Relaxed structures from a DFT study of O at the Σ11 (113)[1-10] symmetric tilt grain boundary in fcc Rh

They can include metastable forms and reference structures, such as a clean host or a free molecule. Learned potentials proposed many of the starting structures, and made any amorphous part.

A periodic cell (ORh168), relaxed in r2SCAN with the first 21 atoms held:
169
Lattice="9.4061 4.4566 0 0 8.9132 0 0 0 27.7499" pbc="T T T"
Rh 1.344 3.24 0
Rh 4.031 3.24 0
Rh 6.719 3.24 0
Rh 0 7.696 0
Rh 2.687 7.696 0
Rh 5.375 7.696 0
Rh 8.062 7.696 0
Rh 0 1.211 1.266
Rh 1.344 5.667 1.266
Rh 4.031 5.668 1.266
Rh 6.719 5.668 1.266
Rh 2.687 10.124 1.266
Rh 5.375 10.124 1.266
Rh 8.062 10.124 1.266
Rh 0 1.211 26.484
Rh 1.344 5.667 26.484
Rh 4.031 5.668 26.484
Rh 6.719 5.668 26.484
Rh 2.687 10.124 26.484
Rh 5.375 10.124 26.484
Rh 8.062 10.124 26.484
Rh 0 3.65 2.321
Rh 5.372 3.65 2.321
Rh 2.686 3.65 2.321
Rh 1.342 8.106 2.321
Rh 4.029 8.107 2.321
Rh 6.717 8.106 2.321
Rh 8.061 12.563 2.321
Rh 1.344 1.63 3.502
Rh 0 6.086 3.501
Rh 2.687 6.086 3.501
Rh 5.375 6.086 3.501
Rh 8.062 6.086 3.5
Rh 4.03 10.544 3.502
Rh 6.718 10.543 3.5
Rh 1.344 4.054 4.639
Rh 4.03 4.054 4.639
Rh 6.718 4.053 4.636
Rh 0.001 8.511 4.636
Rh 2.687 8.511 4.637
Rh 5.373 8.511 4.636
Rh 8.061 8.509 4.636
Rh 2.686 2.03 5.785
Rh 1.343 6.487 5.78
Rh 4.028 6.487 5.781
Rh 6.714 6.485 5.774
Rh 9.405 6.487 5.781
Rh 5.373 10.944 5.781
Rh 8.063 10.942 5.774
Rh 0 4.464 6.924
Rh 2.686 4.463 6.926
Rh 5.373 4.464 6.924
Rh 8.062 4.463 6.923
Rh 1.344 8.919 6.925
Rh 4.029 8.919 6.925
Rh 6.718 8.919 6.923
Rh 1.339 2.438 8.073
Rh 4.035 2.438 8.072
Rh 0 6.897 8.066
Rh 2.687 6.895 8.07
Rh 5.375 6.898 8.066
Rh 8.055 6.896 8.06
Rh 6.726 11.353 8.06
Rh 1.343 4.87 9.214
Rh 4.03 4.87 9.215
Rh 6.72 4.875 9.208
Rh 9.403 4.874 9.208
Rh 2.687 9.323 9.218
Rh 5.376 9.33 9.208
Rh 8.06 9.331 9.207
Rh 2.686 2.821 10.341
Rh 5.385 2.843 10.34
Rh 1.338 7.289 10.347
Rh 4.034 7.289 10.348
Rh 6.717 7.301 10.346
Rh 9.393 7.299 10.341
Rh 8.061 11.757 10.346
Rh 1.344 0.81 11.528
Rh 2.687 5.256 11.519
Rh 5.401 5.298 11.517
Rh 8.073 5.28 11.534
Rh 4.029 9.724 11.528
Rh 6.707 9.737 11.533
Rh 9.38 9.755 11.518
Rh 1.215 3.296 12.551
Rh 4.157 3.296 12.552
Rh 6.742 3.263 12.6
Rh 2.686 7.636 12.572
Rh 5.378 7.716 12.6
Rh 8.036 7.72 12.6
Rh 9.4 12.172 12.6
O 2.685 2.83 13.876
Rh 1.326 5.701 13.874
Rh 4.042 5.702 13.874
Rh 6.715 5.684 13.873
Rh 9.382 5.654 13.874
Rh 2.686 9.768 13.873
Rh 5.393 10.11 13.874
Rh 8.06 10.141 13.873
Rh 9.399 12.172 15.15
Rh 1.213 3.297 15.198
Rh 4.157 3.296 15.198
Rh 6.741 3.263 15.15
Rh 2.685 7.637 15.177
Rh 5.377 7.716 15.15
Rh 8.035 7.72 15.15
Rh 1.344 0.812 16.22
Rh 2.686 5.258 16.229
Rh 5.401 5.3 16.231
Rh 8.073 5.282 16.214
Rh 4.029 9.726 16.221
Rh 6.707 9.739 16.215
Rh 9.379 9.756 16.231
Rh 2.686 2.821 17.407
Rh 5.385 2.844 17.409
Rh 1.337 7.29 17.401
Rh 4.034 7.289 17.4
Rh 6.717 7.301 17.404
Rh 9.393 7.3 17.409
Rh 8.061 11.758 17.404
Rh 1.343 4.869 18.535
Rh 4.03 4.869 18.535
Rh 6.719 4.874 18.542
Rh 9.403 4.873 18.542
Rh 2.686 9.322 18.532
Rh 5.376 9.33 18.542
Rh 8.059 9.331 18.542
Rh 1.34 2.438 19.676
Rh 4.035 2.439 19.677
Rh 0 6.899 19.683
Rh 2.687 6.896 19.679
Rh 5.374 6.899 19.683
Rh 8.055 6.897 19.689
Rh 6.726 11.354 19.69
Rh 0 4.464 20.825
Rh 2.686 4.463 20.823
Rh 5.373 4.464 20.825
Rh 8.061 4.464 20.826
Rh 1.344 8.92 20.825
Rh 4.028 8.92 20.825
Rh 6.717 8.92 20.826
Rh 2.686 2.03 21.965
Rh 1.343 6.487 21.969
Rh 4.028 6.487 21.969
Rh 6.714 6.485 21.976
Rh 9.405 6.487 21.968
Rh 5.373 10.943 21.968
Rh 8.063 10.942 21.976
Rh 1.343 4.056 23.11
Rh 4.03 4.056 23.11
Rh 6.718 4.054 23.113
Rh 0 8.513 23.114
Rh 2.687 8.513 23.113
Rh 5.372 8.512 23.113
Rh 8.061 8.511 23.113
Rh 1.343 1.63 24.248
Rh 2.687 6.086 24.249
Rh 5.374 6.086 24.249
Rh 4.029 10.544 24.248
Rh 9.405 10.543 24.249
Rh 8.061 6.087 24.25
Rh 6.717 10.543 24.25
Rh -0.001 3.649 25.429
Rh 2.686 3.649 25.428
Rh 5.372 3.649 25.429
Rh 1.342 8.106 25.429
Rh 4.029 8.106 25.429
Rh 6.717 8.105 25.429
Rh 8.06 12.562 25.429

A periodic cell (ORh168), relaxed in r2SCAN with the first 21 atoms held:
169
Lattice="9.4061 4.4566 0 0 8.9132 0 0 0 27.7499" pbc="T T T"
Rh 1.344 3.24 0
Rh 4.031 3.24 0
Rh 6.719 3.24 0
Rh 0 7.696 0
Rh 2.687 7.696 0
Rh 5.375 7.696 0
Rh 8.062 7.696 0
Rh 0 1.211 1.266
Rh 1.344 5.667 1.266
Rh 4.031 5.668 1.266
Rh 6.719 5.668 1.266
Rh 2.687 10.124 1.266
Rh 5.375 10.124 1.266
Rh 8.062 10.124 1.266
Rh 0 1.211 26.484
Rh 1.344 5.667 26.484
Rh 4.031 5.668 26.484
Rh 6.719 5.668 26.484
Rh 2.687 10.124 26.484
Rh 5.375 10.124 26.484
Rh 8.062 10.124 26.484
Rh 2.686 3.649 2.319
Rh 5.372 3.649 2.318
Rh 1.343 8.106 2.32
Rh 4.029 8.106 2.32
Rh 6.716 8.105 2.319
Rh 9.405 8.105 2.319
Rh 8.061 12.562 2.319
Rh 1.344 1.629 3.5
Rh 0.001 6.086 3.499
Rh 2.687 6.086 3.5
Rh 5.372 6.086 3.499
Rh 8.061 6.085 3.499
Rh 4.03 10.542 3.5
Rh 6.718 10.541 3.499
Rh 1.344 4.053 4.634
Rh 4.029 4.052 4.634
Rh 6.713 4.051 4.625
Rh 2.686 8.509 4.638
Rh 5.375 8.509 4.634
Rh 8.065 8.508 4.625
Rh 9.404 12.966 4.633
Rh -0.001 2.029 5.775
Rh 2.686 2.027 5.778
Rh 1.344 6.481 5.778
Rh 4.028 6.482 5.779
Rh 6.716 6.484 5.776
Rh 5.372 10.942 5.776
Rh 8.061 10.941 5.776
Rh 0.001 4.461 6.92
Rh 2.686 4.458 6.921
Rh 5.372 4.461 6.921
Rh 8.053 4.46 6.909
Rh 1.338 8.914 6.919
Rh 4.034 8.914 6.918
Rh 6.726 8.917 6.909
Rh 1.344 2.432 8.067
Rh 4.03 2.432 8.067
Rh 2.687 6.886 8.073
Rh 5.377 6.892 8.06
Rh 8.061 6.899 8.056
Rh 9.403 11.349 8.06
Rh 6.719 11.356 8.057
Rh 1.338 4.859 9.207
Rh 4.034 4.859 9.208
Rh 6.716 4.874 9.203
Rh 9.379 4.863 9.181
Rh 2.687 9.303 9.199
Rh 5.399 9.32 9.181
Rh 8.062 9.33 9.203
Rh 2.686 2.806 10.346
Rh 5.403 2.859 10.337
Rh 9.374 7.316 10.337
Rh 1.342 7.277 10.353
Rh 4.03 7.277 10.354
Rh 6.707 7.294 10.356
Rh 8.071 11.75 10.356
Rh 1.155 0.857 11.419
Rh 4.217 9.771 11.42
Rh 2.686 5.175 11.49
Rh 0.01 5.27 11.542
Rh 5.363 5.27 11.542
Rh 8.01 5.269 11.541
Rh 6.769 9.726 11.541
O 2.686 9.293 12.51
Rh 1.333 3.233 12.611
Rh 4.039 3.233 12.611
Rh 6.714 3.247 12.611
Rh 5.387 7.692 12.616
Rh 8.063 7.703 12.611
Rh 9.39 12.149 12.615
Rh 2.684 7.38 12.664
Rh 1.311 5.62 13.92
Rh 4.058 5.621 13.92
Rh 6.72 5.679 13.885
Rh 9.393 5.694 13.897
Rh 8.055 10.136 13.885
Rh 5.382 10.15 13.896
Rh 2.685 1.395 14.137
Rh 0.003 7.727 15.149
Rh 5.367 7.728 15.15
Rh 1.311 3.299 15.192
Rh 4.058 3.3 15.192
Rh 6.721 3.274 15.155
Rh 8.055 7.73 15.156
Rh 2.686 7.753 15.171
Rh 2.687 5.296 16.236
Rh 5.389 5.301 16.235
Rh 8.059 5.29 16.222
Rh 6.721 9.746 16.223
Rh 9.391 9.759 16.235
Rh 1.316 0.828 16.273
Rh 4.057 9.742 16.273
Rh 2.686 2.854 17.417
Rh 5.384 2.856 17.415
Rh 1.337 7.304 17.406
Rh 4.036 7.304 17.407
Rh 6.721 7.315 17.405
Rh 9.394 7.312 17.416
Rh 8.058 11.772 17.405
Rh 1.34 4.886 18.546
Rh 4.033 4.886 18.547
Rh 6.72 4.888 18.547
Rh 8.059 9.345 18.547
Rh 9.397 4.884 18.553
Rh 2.687 9.337 18.554
Rh 5.382 9.341 18.553
Rh 1.343 2.452 19.689
Rh 4.031 2.452 19.689
Rh 2.687 6.907 19.687
Rh 5.375 6.91 19.687
Rh 8.061 6.911 19.691
Rh 6.719 11.368 19.691
Rh 9.405 11.366 19.687
Rh 2.686 4.473 20.831
Rh 5.374 4.474 20.832
Rh 8.059 4.472 20.837
Rh 1.341 8.93 20.832
Rh 4.031 8.929 20.832
Rh 6.719 8.929 20.838
Rh 9.404 8.931 20.831
Rh 2.685 2.038 21.974
Rh 1.342 6.495 21.973
Rh 4.028 6.495 21.973
Rh 6.716 6.495 21.976
Rh 9.403 6.495 21.974
Rh 5.373 10.952 21.974
Rh 8.061 10.951 21.976
Rh 1.343 4.062 23.116
Rh 4.03 4.062 23.116
Rh 6.716 4.061 23.119
Rh 2.686 8.519 23.116
Rh 5.374 8.518 23.118
Rh 8.062 8.518 23.119
Rh 9.405 12.975 23.118
Rh 1.343 1.635 24.251
Rh 0 6.091 24.252
Rh 2.686 6.092 24.251
Rh 5.373 6.091 24.252
Rh 8.062 6.091 24.253
Rh 4.03 10.548 24.252
Rh 6.717 10.548 24.253
Rh 2.686 3.652 25.43
Rh 5.373 3.651 25.431
Rh 1.342 8.108 25.431
Rh 4.029 8.109 25.431
Rh 6.716 8.107 25.431
Rh 9.404 8.108 25.431
Rh 8.06 12.564 25.432

A periodic cell (ORh168), relaxed in r2SCAN with the first 21 atoms held:
169
Lattice="9.4061 4.4566 0 0 8.9132 0 0 0 27.7499" pbc="T T T"
Rh 1.344 3.24 0
Rh 4.031 3.24 0
Rh 6.719 3.24 0
Rh 0 7.696 0
Rh 2.687 7.696 0
Rh 5.375 7.696 0
Rh 8.062 7.696 0
Rh 0 1.211 1.266
Rh 1.344 5.667 1.266
Rh 4.031 5.668 1.266
Rh 6.719 5.668 1.266
Rh 2.687 10.124 1.266
Rh 5.375 10.124 1.266
Rh 8.062 10.124 1.266
Rh 0 1.211 26.484
Rh 1.344 5.667 26.484
Rh 4.031 5.668 26.484
Rh 6.719 5.668 26.484
Rh 2.687 10.124 26.484
Rh 5.375 10.124 26.484
Rh 8.062 10.124 26.484
Rh 2.686 3.651 2.321
Rh 5.372 3.65 2.318
Rh 1.342 8.107 2.321
Rh 4.03 8.107 2.32
Rh 6.718 8.107 2.319
Rh 9.405 8.108 2.321
Rh 8.06 12.564 2.32
Rh 1.343 1.631 3.501
Rh -0.001 6.088 3.501
Rh 2.687 6.088 3.501
Rh 5.374 6.088 3.5
Rh 8.062 6.088 3.5
Rh 4.03 10.545 3.5
Rh 6.718 10.544 3.499
Rh 1.343 4.056 4.636
Rh 4.029 4.056 4.636
Rh 6.715 4.056 4.63
Rh 2.688 8.511 4.635
Rh 5.377 8.512 4.631
Rh 8.062 8.513 4.636
Rh 9.403 12.968 4.635
Rh 2.686 2.033 5.779
Rh 1.342 6.486 5.778
Rh 4.031 6.489 5.779
Rh 6.717 6.49 5.777
Rh 9.404 6.489 5.779
Rh 5.373 10.946 5.777
Rh 8.058 10.946 5.779
Rh -0.001 4.465 6.922
Rh 2.687 4.465 6.923
Rh 5.374 4.469 6.922
Rh 8.057 4.466 6.918
Rh 1.343 8.919 6.914
Rh 4.034 8.922 6.918
Rh 6.717 8.925 6.922
Rh 1.343 2.442 8.063
Rh 4.037 2.444 8.063
Rh 2.692 6.894 8.064
Rh 5.378 6.899 8.066
Rh 8.056 6.901 8.062
Rh 6.715 11.356 8.066
Rh 9.402 11.351 8.064
Rh 1.342 4.873 9.207
Rh 4.032 4.872 9.212
Rh 6.713 4.872 9.212
Rh 9.387 4.865 9.181
Rh 2.704 9.32 9.181
Rh 5.378 9.329 9.212
Rh 8.059 9.329 9.212
Rh 2.705 2.865 10.343
Rh 1.343 7.283 10.335
Rh 4.038 7.291 10.347
Rh 9.386 7.322 10.343
Rh 8.052 11.748 10.347
Rh 5.377 2.843 10.353
Rh 6.714 7.299 10.352
Rh 1.343 0.893 11.34
Rh 2.688 5.26 11.532
Rh 5.371 5.276 11.543
Rh 8.042 5.278 11.523
Rh 4.049 9.735 11.522
Rh 6.721 9.732 11.543
Rh 9.403 9.717 11.532
Rh 1.341 3.256 12.604
Rh 4.037 3.257 12.605
Rh 6.705 3.262 12.607
Rh 2.768 7.621 12.62
Rh 5.385 7.719 12.607
Rh 8.053 7.714 12.605
Rh 9.322 12.078 12.62
O 1.342 9.027 13.12
Rh 1.341 5.676 13.896
Rh 4.044 5.659 13.893
Rh 6.704 5.683 13.884
Rh 5.383 10.14 13.884
Rh 8.043 10.115 13.893
Rh 9.306 5.745 13.981
Rh 2.782 10.202 13.982
Rh 1.341 3.293 15.162
Rh 4.04 3.262 15.158
Rh 6.715 3.263 15.151
Rh 2.713 7.687 15.192
Rh 5.374 7.72 15.151
Rh 8.05 7.719 15.159
Rh 9.375 12.144 15.192
Rh 1.343 0.819 16.242
Rh 2.692 5.27 16.228
Rh 5.379 5.292 16.225
Rh 6.713 9.747 16.225
Rh 9.399 9.727 16.229
Rh 8.044 5.276 16.253
Rh 4.048 9.733 16.254
Rh 2.686 2.839 17.402
Rh 5.373 2.853 17.405
Rh 1.342 7.291 17.406
Rh 4.038 7.296 17.413
Rh 6.718 7.31 17.406
Rh 9.405 7.296 17.403
Rh 8.053 11.752 17.414
Rh 1.343 4.871 18.542
Rh 4.031 4.872 18.542
Rh 6.714 4.878 18.544
Rh 9.403 4.868 18.546
Rh 2.688 9.325 18.546
Rh 5.377 9.334 18.544
Rh 8.06 9.328 18.542
Rh 1.343 2.441 19.683
Rh 4.029 2.442 19.684
Rh 0 6.896 19.687
Rh 2.687 6.896 19.687
Rh 5.375 6.9 19.685
Rh 8.063 6.899 19.684
Rh 6.717 11.357 19.685
Rh 2.686 4.465 20.828
Rh 5.372 4.465 20.831
Rh 8.06 4.464 20.829
Rh 1.342 8.922 20.828
Rh 4.03 8.921 20.829
Rh 6.718 8.921 20.831
Rh 9.405 8.921 20.828
Rh 2.685 2.032 21.971
Rh 1.341 6.488 21.971
Rh 4.03 6.487 21.973
Rh 6.718 6.488 21.972
Rh 9.404 6.488 21.97
Rh 5.372 10.944 21.972
Rh 8.059 10.944 21.972
Rh 1.343 4.057 23.114
Rh 4.029 4.056 23.116
Rh 6.717 4.056 23.115
Rh 2.686 8.513 23.114
Rh 5.374 8.513 23.115
Rh 8.062 8.512 23.117
Rh 9.405 12.97 23.114
Rh 1.343 1.631 24.25
Rh 2.686 6.087 24.251
Rh 5.374 6.087 24.25
Rh 8.062 6.087 24.251
Rh 4.029 10.544 24.251
Rh 6.718 10.544 24.25
Rh 9.405 10.544 24.251
Rh 2.685 3.649 25.43
Rh 5.373 3.649 25.43
Rh 1.342 8.106 25.429
Rh 4.029 8.106 25.43
Rh 6.717 8.106 25.43
Rh 9.405 8.106 25.43
Rh 8.06 12.562 25.43

A periodic cell (ORh168), relaxed in r2SCAN with the first 21 atoms held:
169
Lattice="9.4061 4.4566 0 0 8.9132 0 0 0 27.7499" pbc="T T T"
Rh 1.344 3.24 0
Rh 4.031 3.24 0
Rh 6.719 3.24 0
Rh 0 7.696 0
Rh 2.687 7.696 0
Rh 5.375 7.696 0
Rh 8.062 7.696 0
Rh 0 1.211 1.266
Rh 1.344 5.667 1.266
Rh 4.031 5.668 1.266
Rh 6.719 5.668 1.266
Rh 2.687 10.124 1.266
Rh 5.375 10.124 1.266
Rh 8.062 10.124 1.266
Rh 0 1.211 26.484
Rh 1.344 5.667 26.484
Rh 4.031 5.668 26.484
Rh 6.719 5.668 26.484
Rh 2.687 10.124 26.484
Rh 5.375 10.124 26.484
Rh 8.062 10.124 26.484
Rh 5.372 3.65 2.318
Rh 2.685 3.65 2.32
Rh 1.342 8.106 2.319
Rh 4.03 8.107 2.317
Rh 6.719 8.107 2.319
Rh 9.405 8.107 2.32
Rh 8.06 12.563 2.317
Rh 1.343 1.63 3.5
Rh 2.687 6.087 3.499
Rh 5.376 6.087 3.498
Rh 8.062 6.088 3.5
Rh 4.03 10.544 3.5
Rh 6.717 10.544 3.498
Rh 9.405 10.543 3.5
Rh 1.343 4.054 4.636
Rh 4.03 4.056 4.635
Rh 6.712 4.054 4.625
Rh 2.689 8.51 4.631
Rh 5.379 8.51 4.625
Rh 8.061 8.512 4.635
Rh 9.403 12.966 4.631
Rh 2.686 2.031 5.777
Rh 1.342 6.483 5.772
Rh 4.032 6.488 5.776
Rh 6.718 6.491 5.78
Rh 9.404 6.488 5.777
Rh 5.372 10.947 5.78
Rh 8.058 10.945 5.776
Rh 2.688 4.462 6.923
Rh 5.373 4.467 6.924
Rh 8.05 4.462 6.904
Rh 1.343 8.915 6.904
Rh 4.042 8.918 6.904
Rh 6.719 8.924 6.924
Rh 9.404 8.918 6.922
Rh 1.343 2.436 8.066
Rh 4.035 2.444 8.067
Rh 2.693 6.888 8.052
Rh 5.375 6.903 8.07
Rh 8.059 6.9 8.066
Rh 9.402 11.345 8.052
Rh 6.718 11.36 8.07
Rh 1.343 4.858 9.204
Rh 4.038 4.879 9.216
Rh 6.713 4.882 9.208
Rh 9.379 4.863 9.155
Rh 2.713 9.32 9.155
Rh 5.38 9.338 9.208
Rh 8.054 9.335 9.216
Rh 1.343 7.254 10.309
Rh 2.693 2.849 10.356
Rh 5.373 2.85 10.366
Rh 4.037 7.314 10.351
Rh 6.719 7.307 10.366
Rh 9.399 7.306 10.356
Rh 8.055 11.771 10.351
Rh 1.343 0.689 11.28
Rh 2.71 5.311 11.509
Rh 5.375 5.293 11.541
Rh 8.05 5.286 11.531
Rh 4.043 9.743 11.53
Rh 6.717 9.75 11.541
Rh 9.381 9.767 11.509
Rh 4.033 3.271 12.618
Rh 6.724 3.27 12.613
Rh 1.341 3.48 12.633
Rh 2.691 7.716 12.599
Rh 5.366 7.726 12.613
Rh 8.057 7.728 12.618
Rh 9.4 12.172 12.599
O 1.343 1.559 12.977
Rh 1.341 5.742 13.893
Rh 4.011 5.693 13.885
Rh 6.654 5.689 13.885
Rh 5.434 10.146 13.885
Rh 8.076 10.15 13.886
Rh 9.185 5.612 14.027
Rh 2.905 10.069 14.028
Rh 1.341 3.281 15.183
Rh 4.052 3.278 15.167
Rh 6.723 3.266 15.159
Rh 2.69 7.709 15.166
Rh 5.366 7.723 15.159
Rh 8.037 7.734 15.168
Rh 9.398 12.166 15.165
Rh 1.344 0.822 16.226
Rh 2.692 5.283 16.224
Rh 5.372 5.288 16.23
Rh 6.721 9.744 16.231
Rh 9.401 9.741 16.224
Rh 8.033 5.277 16.282
Rh 4.06 9.734 16.282
Rh 2.688 2.843 17.403
Rh 5.379 2.848 17.413
Rh 1.343 7.3 17.402
Rh 4.033 7.295 17.412
Rh 6.713 7.304 17.412
Rh 9.404 7.299 17.403
Rh 8.058 11.752 17.412
Rh 1.343 4.874 18.539
Rh 4.029 4.874 18.544
Rh 9.399 4.872 18.549
Rh 2.692 9.329 18.549
Rh 8.063 9.331 18.544
Rh 6.703 4.872 18.566
Rh 5.39 9.328 18.566
Rh 1.344 2.443 19.681
Rh 4.032 2.444 19.689
Rh 0.002 6.898 19.686
Rh 2.685 6.899 19.685
Rh 5.372 6.9 19.694
Rh 8.062 6.9 19.689
Rh 6.721 11.356 19.694
Rh 0.002 4.466 20.83
Rh 2.684 4.466 20.83
Rh 5.368 4.463 20.84
Rh 8.062 4.465 20.833
Rh 1.343 8.922 20.829
Rh 4.031 8.921 20.833
Rh 6.724 8.92 20.84
Rh 2.685 2.031 21.972
Rh 1.342 6.489 21.974
Rh 4.027 6.488 21.976
Rh 6.716 6.487 21.976
Rh 9.405 6.488 21.972
Rh 5.373 10.943 21.976
Rh 8.063 10.944 21.976
Rh 1.343 4.057 23.115
Rh 4.029 4.056 23.117
Rh 6.718 4.056 23.118
Rh 0 8.513 23.117
Rh 2.686 8.514 23.117
Rh 5.373 8.512 23.118
Rh 8.062 8.512 23.117
Rh 1.343 1.631 24.251
Rh -0.001 6.088 24.252
Rh 2.687 6.088 24.251
Rh 5.374 6.087 24.253
Rh 8.062 6.088 24.252
Rh 4.029 10.544 24.252
Rh 6.717 10.544 24.252
Rh -0.001 3.65 25.43
Rh 2.685 3.65 25.431
Rh 5.372 3.649 25.432
Rh 1.342 8.106 25.431
Rh 4.03 8.106 25.431
Rh 6.718 8.106 25.431
Rh 8.06 12.562 25.431

A periodic cell (ORh168), relaxed in r2SCAN with the first 21 atoms held:
169
Lattice="9.4061 4.4566 0 0 8.9132 0 0 0 27.7499" pbc="T T T"
Rh 1.344 3.24 0
Rh 4.031 3.24 0
Rh 6.719 3.24 0
Rh 0 7.696 0
Rh 2.687 7.696 0
Rh 5.375 7.696 0
Rh 8.062 7.696 0
Rh 0 1.211 1.266
Rh 1.344 5.667 1.266
Rh 4.031 5.668 1.266
Rh 6.719 5.668 1.266
Rh 2.687 10.124 1.266
Rh 5.375 10.124 1.266
Rh 8.062 10.124 1.266
Rh 0 1.211 26.484
Rh 1.344 5.667 26.484
Rh 4.031 5.668 26.484
Rh 6.719 5.668 26.484
Rh 2.687 10.124 26.484
Rh 5.375 10.124 26.484
Rh 8.062 10.124 26.484
Rh 0 3.65 2.321
Rh 2.686 3.651 2.322
Rh 5.373 3.65 2.321
Rh 1.343 8.106 2.321
Rh 4.029 8.107 2.321
Rh 6.717 8.106 2.32
Rh 8.061 12.563 2.319
Rh 1.343 1.63 3.501
Rh -0.001 6.087 3.502
Rh 2.687 6.087 3.502
Rh 5.375 6.087 3.501
Rh 8.062 6.087 3.5
Rh 4.03 10.544 3.501
Rh 6.718 10.543 3.499
Rh 1.343 4.054 4.638
Rh 4.031 4.054 4.638
Rh 6.72 4.053 4.633
Rh 0 8.511 4.635
Rh 2.686 8.512 4.636
Rh 5.373 8.511 4.635
Rh 8.06 8.51 4.633
Rh 2.686 2.03 5.781
Rh 1.342 6.488 5.781
Rh 4.029 6.488 5.781
Rh 6.713 6.486 5.776
Rh 9.402 6.487 5.779
Rh 5.375 10.944 5.779
Rh 8.063 10.943 5.776
Rh 2.686 4.463 6.922
Rh 5.375 4.463 6.923
Rh 8.061 4.465 6.923
Rh 1.343 8.92 6.923
Rh 4.031 8.92 6.923
Rh 6.718 8.921 6.923
Rh 9.405 8.92 6.923
Rh 1.338 2.436 8.065
Rh 4.037 2.436 8.065
Rh 2.688 6.896 8.068
Rh 5.376 6.898 8.068
Rh 8.056 6.897 8.061
Rh 6.726 11.353 8.061
Rh 9.405 11.355 8.068
Rh 1.338 4.871 9.206
Rh 4.036 4.87 9.207
Rh 6.721 4.872 9.21
Rh 9.401 4.872 9.21
Rh 2.686 9.323 9.205
Rh 5.378 9.328 9.21
Rh 8.059 9.329 9.21
Rh 2.686 2.826 10.316
Rh 5.375 2.839 10.348
Rh 9.403 7.296 10.347
Rh 1.335 7.301 10.351
Rh 4.038 7.301 10.351
Rh 6.721 7.302 10.351
Rh 8.057 11.758 10.35
Rh 2.687 5.31 11.446
Rh 1.338 0.806 11.523
Rh 5.395 5.284 11.517
Rh 8.064 5.277 11.536
Rh 4.035 9.719 11.524
Rh 6.716 9.734 11.536
Rh 9.385 9.74 11.517
Rh 1.297 3.22 12.552
Rh 4.076 3.221 12.552
Rh 6.718 3.258 12.602
Rh 2.686 7.731 12.591
Rh 5.383 7.713 12.602
Rh 8.061 7.714 12.602
Rh 9.396 12.169 12.602
O 2.682 4.071 13.875
Rh 6.714 5.681 13.873
Rh 9.383 5.655 13.874
Rh 1.308 5.766 13.874
Rh 4.064 5.767 13.874
Rh 2.684 10.079 13.874
Rh 5.392 10.112 13.874
Rh 8.062 10.136 13.874
Rh 6.717 3.258 15.148
Rh 5.382 7.713 15.148
Rh 8.06 7.715 15.148
Rh 9.395 12.169 15.148
Rh 1.295 3.22 15.198
Rh 4.076 3.223 15.197
Rh 2.685 7.731 15.159
Rh 1.338 0.807 16.226
Rh 5.396 5.286 16.232
Rh 8.064 5.278 16.212
Rh 4.035 9.721 16.225
Rh 6.716 9.735 16.212
Rh 9.384 9.741 16.231
Rh 2.687 5.312 16.303
Rh 2.687 2.826 17.432
Rh 5.375 2.84 17.401
Rh 1.335 7.301 17.399
Rh 4.038 7.302 17.398
Rh 6.721 7.302 17.398
Rh 9.403 7.296 17.402
Rh 8.057 11.759 17.399
Rh 1.337 4.869 18.544
Rh 4.036 4.87 18.543
Rh 6.721 4.871 18.54
Rh 9.401 4.871 18.54
Rh 2.686 9.322 18.545
Rh 5.378 9.328 18.54
Rh 8.059 9.328 18.54
Rh 1.338 2.437 19.684
Rh 4.037 2.438 19.684
Rh 2.687 6.896 19.681
Rh 5.376 6.899 19.681
Rh 8.055 6.898 19.688
Rh 6.725 11.354 19.688
Rh 9.405 11.356 19.682
Rh 2.686 4.463 20.828
Rh 5.375 4.464 20.826
Rh 8.061 4.465 20.826
Rh 1.342 8.92 20.827
Rh 4.031 8.92 20.827
Rh 6.718 8.921 20.826
Rh 9.404 8.92 20.826
Rh 2.686 2.03 21.969
Rh 1.342 6.488 21.969
Rh 4.029 6.488 21.969
Rh 6.713 6.486 21.974
Rh 9.402 6.487 21.971
Rh 5.376 10.943 21.971
Rh 8.063 10.942 21.974
Rh 1.342 4.056 23.111
Rh 4.03 4.056 23.111
Rh 6.719 4.055 23.116
Rh -0.001 8.513 23.114
Rh 2.686 8.513 23.113
Rh 5.373 8.513 23.114
Rh 8.059 8.511 23.116
Rh 1.343 1.63 24.249
Rh 2.687 6.087 24.249
Rh 5.374 6.087 24.249
Rh 4.03 10.544 24.249
Rh 9.405 10.543 24.249
Rh 8.061 6.087 24.251
Rh 6.718 10.543 24.251
Rh 2.686 3.649 25.428
Rh 5.372 3.649 25.429
Rh 1.342 8.106 25.429
Rh 4.029 8.106 25.429
Rh 6.716 8.105 25.431
Rh 9.405 8.106 25.429
Rh 8.061 12.562 25.431
